Relaxed structures from a DFT study of BuSH adsorbed on Si(100)-(2×1), with one Cl on each dimer atom

They can include metastable forms and reference structures, such as a clean host or a free molecule. Learned potentials proposed many of the starting structures, and made any amorphous part.

A slab (C4Cl8H26SSi56), relaxed in r2SCAN+rVV10 with the first 32 atoms held:
95
Lattice="10.8715 0 0 0 10.8715 0 0 0 32" pbc="T T F"
H 0.805 0.805 5.004
H 6.24 0.804 5
H 1.913 1.913 5.004
H 7.35 1.914 5
H 3.523 3.523 5.004
H 8.958 3.522 5
H 4.63 4.63 5.004
H 10.068 4.632 5
H 0.804 6.24 5
H 6.241 6.241 5.004
H 7.348 7.348 5.004
H 1.914 7.35 5
H 3.522 8.958 5
H 8.959 8.959 5.004
H 4.632 10.068 5
H 10.066 10.066 5.004
Si 0 0 5.927
Si 5.436 0 5.927
Si 2.718 2.718 5.927
Si 8.154 2.718 5.927
Si 0 5.436 5.927
Si 5.436 5.436 5.927
Si 2.718 8.154 5.927
Si 8.154 8.154 5.927
Si 4.077 1.359 7.286
Si 9.513 1.359 7.286
Si 1.359 4.077 7.286
Si 6.795 4.077 7.286
Si 4.077 6.795 7.286
Si 9.513 6.795 7.286
Si 1.359 9.513 7.286
Si 6.795 9.513 7.286
Si 8.132 0.022 8.643
Si 5.458 2.696 8.643
Si 10.85 2.74 8.643
Si 8.176 5.415 8.642
Si 2.696 5.458 8.643
Si 0.021 8.133 8.643
Si 5.414 8.176 8.643
Si 2.739 10.85 8.642
Si 1.359 1.359 9.922
Si 4.078 4.076 9.922
Si 6.796 6.795 9.921
Si 9.512 9.513 9.924
Si 6.795 1.359 10.078
Si 9.512 4.078 10.076
Si 1.359 6.795 10.077
Si 4.076 9.514 10.076
Si 0 0.002 11.246
Si 2.719 2.717 11.243
Si 5.439 5.435 11.242
Si 8.152 8.154 11.245
Si 5.434 0 11.474
Si 8.154 2.719 11.474
Si -0.001 5.437 11.473
Si 2.717 8.156 11.473
Si 9.579 1.297 12.727
Si 4.01 1.424 12.727
Si 1.421 4.008 12.72
Si 6.73 4.143 12.726
Si 4.145 6.732 12.718
Si 9.446 6.861 12.726
Si 6.857 9.447 12.725
Si 1.293 9.579 12.727
Si 2.212 0.504 13.941
Si 0.503 2.217 13.945
Si 4.932 3.222 13.937
Si 3.223 4.932 13.921
Si 7.651 5.938 13.941
Si 5.94 7.648 13.938
Si 10.361 8.664 13.935
Si 8.652 10.374 13.936
Cl 2.708 0.002 15.876
Cl 8.156 0 15.87
Cl 0.024 2.734 15.878
Cl 5.416 2.737 15.878
Cl 2.73 5.444 15.857
Cl 8.144 5.443 15.878
Cl 5.441 8.135 15.876
Cl 10.833 8.178 15.88
H 0.035 5.596 17.319
H 1.888 7.368 17.868
H 3.757 9.091 18.099
H 2.221 4.954 18.635
S 10.719 5.356 18.627
H 4.118 6.648 18.655
C 2.032 7.097 18.92
C 1.567 5.667 19.141
C 3.937 8.747 19.12
C 3.499 7.298 19.285
H 4.999 8.874 19.334
H 1.399 7.776 19.499
H 3.377 9.404 19.789
H 1.584 5.416 20.205
H 3.668 6.974 20.318

A slab (C4Cl8H26SSi56), relaxed in r2SCAN+rVV10 with the first 32 atoms held:
95
Lattice="10.8715 0 0 0 10.8715 0 0 0 32" pbc="T T F"
H 0.805 0.805 5.004
H 6.24 0.804 5
H 1.913 1.913 5.004
H 7.35 1.914 5
H 3.523 3.523 5.004
H 8.958 3.522 5
H 4.63 4.63 5.004
H 10.068 4.632 5
H 0.804 6.24 5
H 6.241 6.241 5.004
H 7.348 7.348 5.004
H 1.914 7.35 5
H 3.522 8.958 5
H 8.959 8.959 5.004
H 4.632 10.068 5
H 10.066 10.066 5.004
Si 0 0 5.927
Si 5.436 0 5.927
Si 2.718 2.718 5.927
Si 8.154 2.718 5.927
Si 0 5.436 5.927
Si 5.436 5.436 5.927
Si 2.718 8.154 5.927
Si 8.154 8.154 5.927
Si 4.077 1.359 7.286
Si 9.513 1.359 7.286
Si 1.359 4.077 7.286
Si 6.795 4.077 7.286
Si 4.077 6.795 7.286
Si 9.513 6.795 7.286
Si 1.359 9.513 7.286
Si 6.795 9.513 7.286
Si 8.133 0.021 8.644
Si 5.459 2.695 8.642
Si 10.85 2.739 8.643
Si 8.177 5.414 8.642
Si 2.697 5.457 8.643
Si 0.022 8.133 8.643
Si 5.415 8.175 8.643
Si 2.74 10.85 8.642
Si 1.359 1.357 9.922
Si 4.079 4.075 9.921
Si 6.797 6.795 9.921
Si 9.513 9.513 9.925
Si 6.796 1.358 10.078
Si 9.512 4.077 10.077
Si 1.359 6.795 10.076
Si 4.077 9.514 10.076
Si 0 0.001 11.248
Si 2.72 2.715 11.242
Si 5.44 5.434 11.241
Si 8.154 8.153 11.246
Si 8.156 2.717 11.475
Si 0 5.436 11.473
Si 2.718 8.155 11.472
Si 5.436 10.87 11.475
Si 9.581 1.295 12.729
Si 4.011 1.423 12.727
Si 1.422 4.006 12.718
Si 6.731 4.141 12.725
Si 4.147 6.731 12.715
Si 9.448 6.859 12.727
Si 6.86 9.446 12.728
Si 1.294 9.578 12.728
Si 2.215 0.502 13.942
Si 0.505 2.216 13.947
Si 4.932 3.222 13.937
Si 3.222 4.932 13.916
Si 7.652 5.936 13.94
Si 5.941 7.645 13.938
Si 10.365 8.66 13.938
Si 8.655 10.371 13.94
Cl 2.725 5.452 15.848
Cl 0.031 2.735 15.879
Cl 5.414 2.742 15.88
Cl 8.142 5.44 15.878
Cl 5.441 8.125 15.878
Cl 10.845 8.169 15.882
Cl 2.713 10.869 15.876
Cl 8.159 10.869 15.874
H 10.865 5.561 17.341
H 1.882 7.234 17.963
H 3.805 8.879 18.21
H 2.194 4.753 18.538
S 10.706 5.224 18.633
H 4.131 6.389 18.563
C 2.078 6.875 18.98
C 1.577 5.445 19.115
C 4.043 8.45 19.187
C 3.569 7.006 19.273
H 5.121 8.53 19.334
H 1.501 7.524 19.646
H 3.554 9.069 19.943
H 1.618 5.118 20.156
H 3.786 6.603 20.268

A slab (C4Cl8H26SSi56), relaxed in r2SCAN+rVV10 with the first 32 atoms held:
95
Lattice="10.8715 0 0 0 10.8715 0 0 0 32" pbc="T T F"
H 0.805 0.805 5.004
H 6.24 0.804 5
H 1.913 1.913 5.004
H 7.35 1.914 5
H 3.523 3.523 5.004
H 8.958 3.522 5
H 4.63 4.63 5.004
H 10.068 4.632 5
H 0.804 6.24 5
H 6.241 6.241 5.004
H 7.348 7.348 5.004
H 1.914 7.35 5
H 3.522 8.958 5
H 8.959 8.959 5.004
H 4.632 10.068 5
H 10.066 10.066 5.004
Si 0 0 5.927
Si 5.436 0 5.927
Si 2.718 2.718 5.927
Si 8.154 2.718 5.927
Si 0 5.436 5.927
Si 5.436 5.436 5.927
Si 2.718 8.154 5.927
Si 8.154 8.154 5.927
Si 4.077 1.359 7.286
Si 9.513 1.359 7.286
Si 1.359 4.077 7.286
Si 6.795 4.077 7.286
Si 4.077 6.795 7.286
Si 9.513 6.795 7.286
Si 1.359 9.513 7.286
Si 6.795 9.513 7.286
Si 8.132 0.022 8.643
Si 5.458 2.696 8.643
Si 10.85 2.74 8.642
Si 8.176 5.415 8.642
Si 2.697 5.457 8.644
Si 0.021 8.133 8.644
Si 5.414 8.176 8.642
Si 2.74 10.85 8.642
Si 1.359 1.359 9.92
Si 4.078 4.076 9.924
Si 6.794 6.795 9.92
Si 9.512 9.513 9.924
Si 6.795 1.36 10.079
Si 9.513 4.078 10.075
Si 1.359 6.795 10.077
Si 4.076 9.512 10.075
Si 0 0.003 11.244
Si 2.718 2.714 11.244
Si 5.438 5.436 11.244
Si 8.15 8.154 11.243
Si 8.156 2.721 11.473
Si -0.001 5.436 11.474
Si 2.718 8.154 11.474
Si 5.433 10.87 11.473
Si 9.579 1.298 12.725
Si 4.009 1.419 12.727
Si 1.423 4.008 12.722
Si 6.734 4.145 12.727
Si 4.146 6.731 12.723
Si 9.443 6.86 12.723
Si 6.854 9.445 12.724
Si 1.294 9.582 12.723
Si 2.214 0.5 13.947
Si 0.505 2.215 13.943
Si 4.938 3.216 13.932
Si 3.23 4.924 13.923
Si 7.65 5.944 13.945
Si 5.935 7.652 13.947
Si 10.358 8.667 13.923
Si 8.649 10.375 13.93
Cl 0.008 2.73 15.875
Cl 5.426 2.728 15.871
Cl 2.744 5.395 15.87
Cl 8.162 5.452 15.88
Cl 5.412 8.143 15.876
Cl 10.833 8.184 15.867
Cl 2.712 10.856 15.877
Cl 8.156 10.865 15.868
H 0.285 5.756 17.489
H 2.131 7.534 17.563
C 0.239 5.79 18.583
H 9.614 4.214 18.682
H 4.433 6.89 18.686
C 2.127 7.48 18.653
H 2.33 5.35 18.849
H 10.406 6.591 18.833
H 0.404 3.647 18.864
H 1.483 8.288 19.01
C 10.588 4.46 19.109
C 1.619 6.132 19.139
S 3.786 7.92 19.259
H 10.48 4.483 20.196
H 1.594 6.13 20.233
